Relaxed point defects in HgTe (P3221)

Each is one defect in a periodic cell, named by the atoms that it adds and removes. Nearby atoms may have rearranged, and its site needn't be the most stable one. Unless it was free, the lattice is the bulk crystal's, which may come from another functional.

Sb in place of one Te atom (Hg27SbTe26, charge -1), loosely relaxed in r2SCAN:
54
Lattice="7.0141 -4.0496 -10.3895 0 8.0992 -10.3895 7.0141 4.0496 10.3895" pbc="T T T"
Hg 6.229 5.378 -17.319
Te 5.901 2.063 -15.619
Hg 6.274 -0.016 -13.866
Hg 8.474 4.026 -13.86
Te 8.262 1.947 -12.115
Te 5.907 6.005 -12.066
Te 10.59 6.022 -12.149
Hg 8.584 6.714 -10.418
Hg 13.207 6.692 -10.382
Hg 6.31 2.656 -10.347
Hg 3.975 6.921 -10.342
Te 6.954 0.032 -8.672
Te 4.635 4.03 -8.683
Te 9.312 4.07 -8.725
Te 6.988 8.135 -8.706
Te 11.608 8.127 -8.683
Sb 2.211 8.056 -8.637
Hg 1.539 5.644 -7.09
Hg 4.041 1.363 -7.038
Hg 3.956 9.252 -6.952
Hg 8.565 1.277 -6.874
Hg 6.212 5.305 -6.861
Hg 10.924 5.354 -6.936
Te 8.182 -1.964 -5.179
Te 3.549 -1.942 -5.183
Te 1.209 2.117 -5.214
Te 5.893 2.076 -5.157
Te 10.574 2.095 -5.217
Te 3.546 6.11 -5.22
Te 8.239 6.135 -5.235
Hg 6.163 -0.055 -3.467
Hg 10.861 -0.013 -3.514
Hg 3.779 4.035 -3.451
Hg 8.533 4.074 -3.469
Hg 10.824 8.145 -3.424
Hg 6.228 8.234 -3.406
Te 5.923 6.054 -1.779
Te 3.54 1.977 -1.679
Te 8.258 1.997 -1.726
Te 12.94 1.989 -1.683
Te 10.591 6.033 -1.727
Te 8.202 10.091 -1.741
Hg 6.196 2.711 -0.075
Hg 8.551 6.772 -0.062
Hg 10.899 2.717 -0.02
Hg 3.992 6.705 0.045
Hg 1.516 2.265 0.262
Te 4.624 4.104 1.675
Te 9.303 4.091 1.724
Te 6.945 8.112 1.686
Hg 6.291 5.366 3.422
Hg 8.596 1.35 3.461
Te 5.896 2.117 5.127
Hg 8.446 4.089 6.925

Sb in place of one Te atom (Hg27SbTe26, charge +1), loosely relaxed in r2SCAN:
54
Lattice="7.0141 -4.0496 -10.3895 0 8.0992 -10.3895 7.0141 4.0496 10.3895" pbc="T T T"
Te 8.295 6 -15.695
Te 5.835 2.1 -15.615
Hg 8.688 3.695 -14.208
Te 8.204 1.891 -12.197
Te 10.521 6.015 -12.239
Te 6.038 6.016 -12.082
Hg 10.787 2.784 -10.614
Hg 6.284 2.789 -10.516
Hg 12.659 6.399 -10.413
Hg 8.535 6.675 -10.435
Hg 4.447 6.935 -9.999
Sb 2.009 7.802 -9.175
Te 7.02 0.002 -8.756
Te 9.271 4.073 -8.751
Te 4.66 3.976 -8.699
Te 7.075 8.113 -8.585
Te 11.505 8.19 -8.584
Hg 6.567 -2.724 -7.369
Hg 1.258 5.743 -7.187
Hg 6.416 5.074 -6.962
Hg 4.034 1.181 -6.925
Hg 8.584 1.238 -6.897
Hg 10.875 5.346 -6.929
Te 3.494 6.085 -5.457
Te 5.945 2.043 -5.201
Te 1.176 2.088 -5.205
Te 10.555 2.101 -5.221
Te 8.241 6.071 -5.237
Te 3.516 -1.874 -4.936
Te 6.212 10.224 -4.935
Hg 13.333 3.938 -3.649
Hg 3.788 4.038 -3.648
Hg 5.965 7.904 -3.593
Hg 8.486 4.072 -3.398
Hg 1.834 0.098 -3.329
Hg 11.094 0.191 -3.305
Hg 10.642 8.142 -3.304
Hg 6.126 0.157 -3.23
Te 3.627 2.006 -1.815
Te 5.757 5.872 -1.826
Te 8.264 1.984 -1.671
Te 12.917 1.995 -1.716
Te 10.455 6.018 -1.657
Te 8.254 10.479 -1.139
Hg 8.474 6.926 -0.048
Hg 1.587 2.397 0.05
Hg 10.922 2.624 0.054
Hg 6.365 2.484 0.244
Te 6.709 7.999 1.684
Te 4.587 3.949 1.752
Te 9.305 4.033 1.776
Hg 8.625 1.587 3.523
Hg 6.188 5.397 3.491
Hg 3.818 2.312 3.999

One Te vacancy (Hg36Te35), relaxed in HSE06+D3(BJ):
71
Lattice="0 0 10.1055 0 15.5095 0 -13.4316 -7.7547 0" pbc="T T T"
Hg -5.292 -1.386 0.035
Hg -11.977 2.576 -0.001
Hg -7.531 2.556 0.027
Hg -0.768 6.395 0.007
Hg -7.431 10.278 0.045
Hg -10.65 7.241 0.953
Te -4.62 3.853 1.641
Te -9.181 3.992 1.644
Te -6.836 7.724 1.625
Te -9.141 -3.938 1.703
Te -11.346 -0.006 1.692
Te -6.928 0.008 1.705
Te -2.431 0.001 1.713
Te -0.136 3.814 1.689
Te -2.434 7.734 1.666
Te -4.609 11.648 1.728
Te -0.2 11.661 1.698
Hg -9.881 8.805 3.055
Hg -7.512 -2.507 3.346
Hg -9.751 1.523 3.298
Hg -7.458 5.215 3.326
Hg -0.757 9.052 3.329
Hg -11.961 -2.497 3.351
Hg -0.805 1.303 3.424
Hg -5.261 1.369 3.366
Hg -3.031 5.218 3.366
Hg -5.283 9.102 3.365
Hg -2.99 13.06 3.432
Hg -11.949 5.019 3.48
Te -12.107 -5.803 4.942
Te -7.868 9.694 4.912
Te -5.507 -1.791 5.047
Te -12.237 2.078 5.036
Te -5.49 5.948 5.033
Te -0.988 5.947 5.001
Te -3.262 9.824 5.039
Te -9.964 -1.801 5.06
Te -7.754 2.108 5.063
Te -3.281 2.111 5.067
Te -9.994 5.962 5.054
Te -0.962 13.75 5.167
Hg -9.526 -3.966 6.643
Hg -0.655 3.827 6.648
Hg -5.287 11.546 6.625
Hg -11.753 0.004 6.735
Hg -7.462 7.696 6.709
Hg -2.947 7.733 6.716
Hg -0.801 11.586 6.744
Hg -7.419 0.011 6.752
Hg -2.934 0.027 6.755
Hg -5.32 3.935 6.826
Hg -11.728 7.725 6.798
Hg -9.377 3.982 6.893
Te -12.229 -2.098 8.408
Te -7.73 -2.109 8.419
Te -10.003 1.794 8.429
Te -5.535 1.79 8.449
Te -0.972 1.756 8.365
Te -3.228 5.63 8.38
Te -5.5 9.533 8.4
Te -3.301 13.418 8.413
Te -9.915 9.526 8.451
Te -1.005 9.537 8.459
Te -7.95 5.833 8.589
Te -11.959 5.932 8.862
Hg -11.892 -5.018 9.994
Hg -2.968 2.526 10.046
Hg -5.33 6.283 9.972
Hg -0.945 14.11 10.012
Hg -9.738 -1.393 10.104
Hg -3.06 10.257 10.091

Na in place of one Hg atom (Hg26NaTe27, charge -1), relaxed in r2SCAN:
54
Lattice="7.0141 -4.0496 -10.3895 0 8.0992 -10.3895 7.0141 4.0496 10.3895" pbc="T T T"
Te 5.926 2.139 -15.576
Na 9.077 4.053 -13.808
Te 5.946 5.988 -12.128
Te 10.63 6.115 -12.086
Te 8.273 1.82 -12.028
Hg 8.533 -0.989 -10.563
Hg 10.798 2.599 -10.463
Hg 3.963 6.693 -10.367
Hg 6.373 2.681 -10.318
Hg 8.612 6.664 -10.301
Te 6.826 -0.025 -8.673
Te 4.647 4.028 -8.695
Te 9.334 4.11 -8.691
Te 2.308 8.062 -8.672
Te 6.927 8.136 -8.708
Te 11.642 8.138 -8.666
Hg 1.637 5.472 -7.068
Hg 6.343 -2.637 -7.043
Hg 10.971 5.449 -6.955
Hg 3.889 1.266 -6.918
Hg 6.262 5.33 -6.93
Hg 8.541 9.413 -6.92
Hg 8.526 0.88 -6.724
Hg 3.711 9.406 -6.734
Te 10.498 2.091 -5.272
Te 3.512 -1.958 -5.211
Te 8.222 -1.85 -5.248
Te 1.174 2.087 -5.205
Te 5.846 2.069 -5.195
Te 3.593 6.057 -5.235
Te 8.236 6.143 -5.239
Hg 3.883 3.97 -3.495
Hg 13.129 4.096 -3.466
Hg 10.843 8.079 -3.51
Hg 6.126 0.015 -3.42
Hg 10.887 0.123 -3.412
Hg 8.508 4.109 -3.433
Hg 6.146 8.133 -3.439
Te 12.866 1.992 -1.758
Te 3.516 1.969 -1.672
Te 8.209 1.991 -1.737
Te 5.891 6.025 -1.739
Te 10.545 6.032 -1.73
Te 8.257 10.086 -1.698
Hg 6.226 2.685 0.018
Hg 10.901 2.715 -0.009
Hg 8.533 6.785 -0.046
Hg 6.244 10.79 0.014
Te 4.584 4.086 1.696
Te 9.257 4.076 1.691
Te 6.934 8.124 1.711
Hg 6.194 5.363 3.488
Te 5.861 2.09 5.184
Hg 8.474 4.04 6.913

Na in place of one Hg atom (Hg26NaTe27, charge +1), relaxed in r2SCAN:
54
Lattice="7.0141 -4.0496 -10.3895 0 8.0992 -10.3895 7.0141 4.0496 10.3895" pbc="T T T"
Te 5.814 2.162 -15.57
Hg 4.002 4.328 -13.647
Na 8.2 4.647 -13.45
Te 8.585 1.801 -12.474
Te 10.627 6.086 -12.105
Te 5.832 6.124 -12.046
Hg 8.743 6.976 -10.384
Hg 3.692 6.514 -10.254
Hg 5.458 2.24 -9.962
Te 7.056 0.212 -8.955
Te 9.36 4.086 -8.813
Te 6.97 8.123 -8.694
Te 11.664 8.166 -8.676
Te 2.255 7.987 -8.369
Te 4.404 4.308 -8.339
Hg 8.824 1.405 -7.218
Hg 6.545 5.325 -7.054
Hg 6.37 -2.705 -7.021
Hg 10.978 5.385 -7.036
Hg 8.588 9.344 -6.88
Hg 3.618 1.323 -6.802
Hg 1.358 5.655 -6.734
Hg 3.844 9.318 -6.633
Te 8.226 -1.591 -5.44
Te 5.916 1.992 -5.419
Te 10.621 2.088 -5.278
Te 3.529 -1.912 -5.221
Te 1.195 2.046 -5.193
Te 8.366 6.122 -5.22
Te 3.081 5.963 -4.425
Hg 4.303 3.535 -3.716
Hg 6.349 -0.073 -3.593
Hg 10.87 -0.019 -3.556
Hg 8.495 3.914 -3.632
Hg 1.629 -0.052 -3.459
Hg 12.995 4.072 -3.523
Hg 6.231 8.089 -3.398
Te 8.214 1.924 -1.8
Te 12.885 1.979 -1.802
Te 3.61 1.772 -1.668
Te 6.07 5.957 -1.729
Te 10.615 6.138 -1.703
Te 8.287 10.062 -1.638
Hg 1.556 3.181 -0.636
Hg 6.221 2.638 -0.063
Hg 10.951 2.726 -0.04
Hg 3.973 6.569 -0.038
Hg 8.444 6.629 0.007
Hg 6.307 10.758 0.106
Te 9.25 4.052 1.615
Te 4.636 4.01 1.692
Te 6.977 8.118 1.803
Hg 6.286 5.378 3.383
Te 5.944 2.062 5.256

One Hg vacancy (Hg35Te36), relaxed in r2SCAN+D4:
71
Lattice="0 0 10.318 13.7923 7.963 0 -13.7923 7.963 0" pbc="T T T"
Hg 1.645 2.809 0.005
Hg 3.862 6.624 0.066
Hg 6.053 10.589 0.126
Hg -1.458 13.931 0.498
Te 0.142 11.954 1.536
Te -4.64 3.986 1.714
Te -0.049 4.028 1.725
Te -11.593 7.891 1.748
Te -7.024 7.919 1.661
Te -2.381 7.978 1.662
Te 2.186 7.983 1.709
Te -4.763 11.919 1.686
Te 4.516 3.948 1.792
Te 6.836 7.95 1.788
Te 11.335 8.205 1.785
Te 4.403 11.953 1.842
Hg -7.493 5.209 3.324
Hg -0.602 1.327 3.448
Hg -2.979 5.246 3.446
Hg 1.589 5.434 3.406
Hg -5.404 9.187 3.429
Hg 8.693 9.153 3.371
Hg -3.195 13.245 3.447
Hg 6.111 5.309 3.539
Hg -0.687 9.093 3.451
Hg 3.819 9.245 3.459
Hg 1.297 13.62 3.504
Hg -10.237 9.49 3.602
Te -3.422 9.997 5.105
Te 5.892 9.967 5.092
Te 1.199 10.099 5.112
Te -1.221 14.078 5.1
Te -5.711 6.04 5.168
Te -1.052 6.069 5.158
Te 3.543 6.063 5.209
Te 8.118 6.057 5.24
Te -7.99 9.954 5.162
Te 1.242 1.79 5.343
Te -3.402 2.132 5.28
Te 2.999 13.964 5.79
Hg -0.523 3.869 6.707
Hg 4.26 11.65 6.706
Hg -0.977 11.897 6.694
Hg 3.785 3.902 6.832
Hg -5.492 11.801 6.791
Hg -5.33 3.927 6.868
Hg -7.753 7.876 6.885
Hg -3.081 7.974 6.892
Hg 1.564 8.09 6.939
Hg 6.195 8.018 7.002
Hg 10.86 8.124 7.113
Te 1.387 14.144 8.033
Te 1.238 5.915 8.548
Te -0.983 1.915 8.597
Te -7.962 5.791 8.616
Te -3.368 5.86 8.57
Te 5.824 5.872 8.648
Te -10.286 9.824 8.607
Te -5.701 9.826 8.629
Te -1.092 9.928 8.552
Te -3.35 13.845 8.63
Te 3.472 9.869 8.683
Te 8.048 9.897 8.702
Hg 1.602 11.696 9.467
Hg -7.8 10.554 10.237
Hg -2.945 2.766 10.268
Hg 8.331 6.536 10.292
Hg -9.945 6.634 10.288
Hg -5.318 6.642 10.293
Hg -0.72 6.624 10.293
Hg -3.096 10.574 10.296

One Te vacancy (Hg36Te35), relaxed in r2SCAN+D4:
71
Lattice="0 0 10.318 13.7923 7.963 0 -13.7923 7.963 0" pbc="T T T"
Hg -5.446 6.719 0.009
Hg -0.719 6.734 0.04
Hg -7.59 10.741 0.048
Hg 1.585 10.658 0.006
Hg 3.873 6.528 0.082
Hg -10.171 6.849 0.23
Te -4.669 3.991 1.7
Te -0.117 3.987 1.741
Te -2.393 8.006 1.744
Te 2.232 7.984 1.716
Te 6.808 7.997 1.684
Te 11.352 7.975 1.682
Te -0.046 12.02 1.713
Te 4.508 11.984 1.731
Te 4.472 3.952 1.759
Te -7.02 8.014 1.811
Te -4.643 11.988 1.762
Hg -11.07 8.24 2.392
Hg -7.569 5.312 3.397
Hg 1.568 5.278 3.443
Hg 6.163 5.369 3.359
Hg -5.249 9.254 3.431
Hg -0.713 9.284 3.442
Hg 3.896 9.274 3.437
Hg 8.478 9.294 3.405
Hg -0.912 1.353 3.516
Hg -3.075 5.319 3.455
Hg -3.008 13.256 3.52
Hg 1.613 13.043 3.58
Te 1.565 1.715 4.624
Te -3.344 2.081 5.15
Te -8.07 9.975 5.128
Te 8.083 6.01 5.179
Te -10.197 6.052 5.154
Te -5.688 6.092 5.198
Te -1.086 6.087 5.152
Te 3.49 6.058 5.19
Te 5.861 10.04 5.16
Te -3.361 10.069 5.196
Te 1.236 10.055 5.166
Te -1.023 14.052 5.207
Hg -5.912 11.602 6.528
Hg 4.002 3.822 6.693
Hg 6.098 7.921 6.847
Hg -12.058 7.983 6.809
Hg -3.137 7.987 6.911
Hg 1.625 7.954 6.874
Hg 10.726 7.951 6.866
Hg -0.802 11.945 6.896
Hg 3.938 11.976 6.945
Hg -5.475 4.083 6.988
Hg -0.947 4.107 6.966
Hg -7.782 8.022 6.975
Te -1.047 1.921 8.535
Te 1.198 5.909 8.635
Te 5.811 5.866 8.595
Te -10.335 9.869 8.614
Te -1.043 9.895 8.643
Te 3.54 9.859 8.604
Te 8.12 9.889 8.604
Te -3.397 13.83 8.56
Te -3.429 5.94 8.661
Te -5.652 9.901 8.68
Te 1.295 13.992 8.7
Te -8.132 5.996 8.755
Hg 1.523 2.903 10.205
Hg -0.882 14.666 10.175
Hg -3.058 2.587 10.299
Hg 8.45 6.66 10.286
Hg -3.074 10.7 10.268
Hg 6.139 10.657 10.316

One Hg vacancy (Hg35Te36), relaxed in r2SCAN+rVV10:
71
Lattice="0 0 10.2835 13.6736 7.8945 0 -13.6736 7.8945 0" pbc="T T T"
Hg 1.605 2.745 0.016
Hg 3.799 6.543 0.055
Hg 5.983 10.465 0.136
Hg -1.432 13.784 0.455
Te 0.145 11.82 1.548
Te -4.635 3.955 1.711
Te -0.089 3.98 1.734
Te -11.516 7.829 1.736
Te -6.994 7.863 1.662
Te -2.391 7.905 1.672
Te 2.131 7.936 1.687
Te -4.751 11.818 1.682
Te 4.451 3.922 1.777
Te 6.738 7.877 1.772
Te 11.206 8.096 1.779
Te 4.334 11.862 1.841
Hg -7.449 5.187 3.33
Hg 8.587 9.117 3.347
Hg -0.626 1.325 3.443
Hg -2.986 5.236 3.449
Hg 1.543 5.451 3.376
Hg -5.373 9.155 3.419
Hg 3.764 9.2 3.447
Hg -3.173 13.179 3.413
Hg 6.041 5.304 3.523
Hg -0.693 9.044 3.45
Hg 1.302 13.504 3.499
Hg -10.152 9.467 3.558
Te -3.369 9.943 5.089
Te 5.862 9.897 5.066
Te 1.211 10.036 5.11
Te -1.194 13.969 5.085
Te -3.352 2.134 5.245
Te -5.648 6.023 5.156
Te -1.034 6.039 5.15
Te 3.515 6.042 5.187
Te 8.063 6.039 5.22
Te -7.911 9.906 5.151
Te 1.238 1.769 5.332
Te 2.994 13.883 5.779
Hg -0.472 3.839 6.702
Hg 4.275 11.586 6.704
Hg -0.937 11.796 6.693
Hg -5.249 3.898 6.847
Hg 3.774 3.873 6.807
Hg -5.409 11.703 6.761
Hg -7.658 7.82 6.87
Hg -3 7.916 6.877
Hg 1.583 7.993 6.902
Hg 6.181 7.939 6.971
Hg 10.788 8.036 7.058
Te 1.366 14.018 8.024
Te -3.324 5.79 8.546
Te 1.236 5.827 8.53
Te -1.056 9.81 8.54
Te -0.969 1.866 8.576
Te -7.868 5.721 8.594
Te 5.77 5.785 8.607
Te -10.207 9.708 8.566
Te -5.635 9.719 8.594
Te 3.479 9.753 8.642
Te -3.323 13.691 8.578
Te 7.995 9.79 8.674
Hg 1.607 11.562 9.45
Hg -2.95 2.707 10.232
Hg -9.885 6.557 10.233
Hg -7.764 10.416 10.192
Hg 8.24 6.446 10.251
Hg -0.748 6.512 10.269
Hg -5.281 6.573 10.27
Hg -3.084 10.445 10.27

One interstitial Ag atom (AgHg24Te24), relaxed in r2SCAN+rVV10 with the lattice free:
49
Lattice="9.0786 0.023 -0.013 4.5194 -7.854 0.0063 13.6267 -7.7982 -20.8661" pbc="T T T"
Hg 21.821 -9.312 -20.856
Ag 18.085 -14.471 -19.983
Te 18.007 -11.619 -19.183
Te 22.589 -11.739 -19.098
Te 20.174 -7.826 -19.106
Te 15.827 -7.906 -19.05
Hg 21.849 -14.234 -17.315
Hg 19.589 -10.457 -17.267
Hg 15.108 -10.391 -17.297
Hg 12.663 -6.626 -17.134
Te 19.32 -13.575 -15.655
Te 14.78 -13.558 -15.563
Te 12.554 -9.676 -15.626
Te 17.106 -9.647 -15.571
Hg 15.18 -7.771 -13.866
Hg 12.854 -11.694 -13.784
Hg 17.401 -11.72 -13.817
Hg 10.593 -7.817 -13.847
Te 17.097 -5.975 -12.151
Te 14.821 -9.884 -12.149
Te 19.375 -9.902 -12.143
Te 12.564 -5.995 -12.148
Hg 12.847 -9.162 -10.391
Hg 17.38 -9.135 -10.422
Hg 10.588 -5.217 -10.417
Hg 15.114 -5.229 -10.415
Te 11.184 -7.808 -8.689
Te 15.725 -7.799 -8.69
Te 8.928 -3.879 -8.701
Te 13.465 -3.869 -8.703
Hg 15.137 -10.407 -6.996
Hg 8.319 -6.503 -6.963
Hg 12.877 -6.457 -7.014
Hg 10.525 -10.377 -6.95
Te 10.307 -5.685 -5.266
Te 7.99 -9.644 -5.207
Te 12.55 -9.648 -5.248
Te 5.742 -5.742 -5.211
Hg 10.707 -7.816 -3.596
Hg 8.412 -3.941 -3.591
Hg 15.022 -7.844 -3.508
Hg 3.883 -3.917 -3.512
Te 7.986 -5.972 -1.782
Te 12.525 -6.013 -1.784
Te 10.262 -2.087 -1.766
Te 5.736 -2.01 -1.812
Hg 3.669 -1.278 -0.174
Hg 10.474 -5.235 -0.132
Hg 6.329 -4.688 -0.058

Sb in place of one Te atom (Hg27SbTe26, charge -1), relaxed in r2SCAN+rVV10:
54
Lattice="6.8368 -3.9472 -10.2835 0 7.8945 -10.2835 6.8368 3.9472 10.2835" pbc="T T T"
Te 5.779 2.101 -15.439
Hg 6.209 -0.011 -13.725
Hg 8.422 3.932 -13.741
Hg 3.848 3.958 -13.694
Te 8.084 1.84 -11.992
Te 5.79 5.78 -11.971
Te 10.366 5.793 -12.015
Hg 6.046 2.516 -10.279
Hg 8.309 6.446 -10.313
Hg 3.858 6.696 -10.237
Te 6.67 0.043 -8.582
Te 4.417 3.961 -8.606
Te 8.98 3.96 -8.611
Te 6.732 7.911 -8.602
Te 11.249 7.914 -8.587
Sb 2.105 7.866 -8.549
Hg 1.404 5.541 -6.965
Hg 6.039 -2.53 -6.866
Hg 3.821 1.456 -6.934
Hg 10.578 5.339 -6.86
Hg 3.864 9.065 -6.894
Hg 8.287 1.397 -6.834
Hg 6.008 5.314 -6.831
Te 1.24 2.113 -5.158
Te 10.347 2.122 -5.165
Te 3.477 6.014 -5.158
Te 8.058 6.064 -5.163
Te 3.513 -1.829 -5.135
Te 8.055 -1.828 -5.143
Te 5.78 2.111 -5.114
Hg 6.157 -0.05 -3.457
Hg 10.702 -0.003 -3.464
Hg 1.574 0.015 -3.412
Hg 3.837 3.937 -3.4
Hg 8.429 3.955 -3.436
Hg 6.205 7.981 -3.396
Te 8.073 1.847 -1.712
Te 3.474 1.857 -1.66
Te 12.632 1.852 -1.697
Te 5.799 5.82 -1.747
Te 10.353 5.79 -1.7
Te 8.074 9.748 -1.694
Hg 6.003 2.533 -0.039
Hg 10.559 2.518 -0.014
Hg 3.773 6.416 0.021
Hg 8.275 6.473 -0.028
Hg 6.002 10.374 0.002
Hg 1.363 2.235 0.157
Te 4.42 3.97 1.684
Te 8.98 3.974 1.702
Te 6.667 7.885 1.691
Hg 8.333 1.418 3.418
Hg 6.069 5.317 3.407
Te 5.791 2.137 5.099

Sb in place of one Te atom (Hg27SbTe26, charge +1), relaxed in r2SCAN+rVV10:
54
Lattice="6.8368 -3.9472 -10.2835 0 7.8945 -10.2835 6.8368 3.9472 10.2835" pbc="T T T"
Te 5.784 2.106 -15.46
Hg 8.494 3.699 -13.911
Hg 6.232 -0.068 -13.835
Te 10.262 5.774 -12.118
Te 8.055 1.773 -12.005
Te 5.875 5.734 -12.02
Hg 10.529 2.597 -10.413
Hg 6.031 2.52 -10.323
Hg 8.279 6.419 -10.305
Hg 12.364 6.033 -10.215
Hg 4.295 6.764 -10.014
Sb 1.901 7.63 -9.144
Te 6.722 0.001 -8.593
Te 4.439 3.915 -8.592
Te 8.98 3.945 -8.609
Te 11.113 7.936 -8.56
Te 6.779 7.9 -8.521
Hg 1.334 5.691 -7.101
Hg 6.045 -2.554 -7.004
Hg 3.815 1.353 -6.904
Hg 6.185 5.097 -6.885
Hg 8.34 1.345 -6.843
Hg 10.549 5.368 -6.847
Te 3.502 6.071 -5.318
Te 8.021 -1.956 -5.187
Te 1.256 2.077 -5.158
Te 8.063 6.023 -5.155
Te 5.802 2.058 -5.149
Te 10.354 2.108 -5.148
Te 3.516 -1.814 -5.002
Hg 3.869 3.97 -3.565
Hg 5.845 7.759 -3.491
Hg 8.371 3.93 -3.414
Hg 10.638 7.841 -3.417
Hg 1.695 0.036 -3.309
Hg 5.988 0.088 -3.266
Hg 10.921 0.088 -3.346
Te 8.088 1.831 -1.695
Te 3.563 1.93 -1.746
Te 12.646 1.878 -1.697
Te 5.755 5.717 -1.724
Te 10.305 5.779 -1.681
Te 8.058 10.077 -1.201
Hg 8.313 6.664 -0.052
Hg 1.485 2.427 0.041
Hg 10.566 2.533 -0.031
Hg 6.051 2.367 0.085
Te 4.409 3.893 1.706
Te 8.972 3.968 1.691
Te 6.595 7.772 1.742
Hg 8.44 1.526 3.38
Hg 6.012 5.29 3.489
Hg 3.669 2.237 3.905
Te 6.075 2.129 5.351

Sb in place of one Te atom (Hg27SbTe26, atomic moments summing to 0.6 μB), loosely relaxed in r2SCAN+rVV10:
54
Lattice="6.8368 -3.9472 -10.2835 0 7.8945 -10.2835 6.8368 3.9472 10.2835" pbc="T T T"
Hg 6.115 5.229 -17.176
Te 5.794 2.108 -15.44
Hg 3.876 3.932 -13.756
Hg 6.125 0.051 -13.665
Hg 8.41 3.933 -13.708
Te 8.086 1.833 -11.968
Te 5.771 5.734 -11.966
Te 10.343 5.797 -12.019
Hg 8.221 -1.4 -10.276
Hg 6.013 2.484 -10.28
Hg 8.292 6.486 -10.343
Hg 3.79 6.472 -10.162
Te 8.973 3.982 -8.592
Te 6.716 7.893 -8.594
Te 11.246 7.91 -8.603
Sb 2.109 7.953 -8.64
Te 6.667 0.038 -8.526
Te 4.438 3.93 -8.537
Hg 1.563 5.43 -6.991
Hg 8.378 1.392 -6.891
Hg 10.6 5.341 -6.853
Hg 3.832 9.153 -6.947
Hg 3.73 1.383 -6.804
Hg 6.057 5.329 -6.831
Te 3.507 -1.838 -5.167
Te 8.033 -1.852 -5.136
Te 5.741 2.089 -5.069
Te 10.316 2.141 -5.122
Te 1.241 2.151 -5.095
Te 3.493 6.072 -5.146
Te 8.065 6.069 -5.127
Hg 10.622 -0.044 -3.513
Hg 6.059 -0.072 -3.42
Hg 3.936 3.911 -3.403
Hg 8.383 3.954 -3.41
Hg 6.137 7.933 -3.427
Te 8.043 1.86 -1.681
Te 12.609 1.878 -1.688
Te 5.774 5.802 -1.719
Te 10.341 5.806 -1.708
Te 8.058 9.725 -1.727
Te 3.492 1.816 -1.601
Hg 6.045 10.514 -0.055
Hg 5.996 2.528 0.029
Hg 10.525 2.549 -0.029
Hg 3.757 6.458 0.03
Hg 8.321 6.497 0.014
Te 4.447 4.018 1.742
Te 8.955 3.991 1.712
Te 6.699 7.944 1.685
Hg 8.316 1.383 3.428
Hg 6.086 5.364 3.464
Te 5.769 2.121 5.097
Hg 8.391 3.912 6.812

One interstitial Cu atom (CuHg24Te24), relaxed in r2SCAN+rVV10 with the lattice free:
49
Lattice="4.5402 7.806 -0.0274 4.5345 -7.8027 0.0247 0.0127 15.6753 -20.8792" pbc="T T T"
Te 4.434 11.789 -19.158
Te 2.154 15.663 -19.159
Te 6.674 15.682 -19.184
Te 4.402 19.569 -19.203
Hg 3.9 9.283 -17.596
Hg 1.537 13.109 -17.478
Hg 3.91 16.977 -17.521
Hg 6.046 13.23 -17.439
Te 3.572 6.064 -15.678
Te 5.789 9.957 -15.66
Te 3.512 13.824 -15.694
Te 1.222 9.964 -15.622
Cu 3.64 8.554 -14.85
Hg 6.266 7.807 -13.911
Hg 5.707 15.638 -13.904
Hg 3.864 4.068 -13.789
Hg 3.894 11.83 -13.84
Te 3.56 9.584 -12.292
Te 5.831 5.709 -12.153
Te 8.016 9.667 -12.211
Te 5.786 13.544 -12.177
Hg 1.519 10.259 -10.503
Hg 3.894 6.514 -10.395
Hg 6.068 10.315 -10.385
Hg 3.822 14.236 -10.385
Te 4.423 3.876 -8.739
Te 2.143 7.792 -8.732
Te 6.671 7.8 -8.698
Te 4.357 11.674 -8.743
Hg 3.783 1.349 -6.952
Hg 1.519 5.176 -7.003
Hg 6.045 5.175 -6.953
Hg 3.754 9.108 -6.944
Te 3.489 5.971 -5.272
Te 3.498 -1.826 -5.231
Te 1.226 2.087 -5.233
Te 5.77 2.083 -5.22
Hg 3.826 -3.919 -3.492
Hg 1.568 -0.029 -3.532
Hg 6.112 -0.025 -3.502
Hg 3.816 3.889 -3.516
Te 5.762 -2.114 -1.762
Te 3.496 1.791 -1.779
Te 8.038 1.804 -1.764
Te 5.755 5.708 -1.801
Hg 3.745 -1.3 -0.098
Hg 1.512 2.58 -0.068
Hg 6.034 2.606 -0.091
Hg 3.755 6.458 -0.084
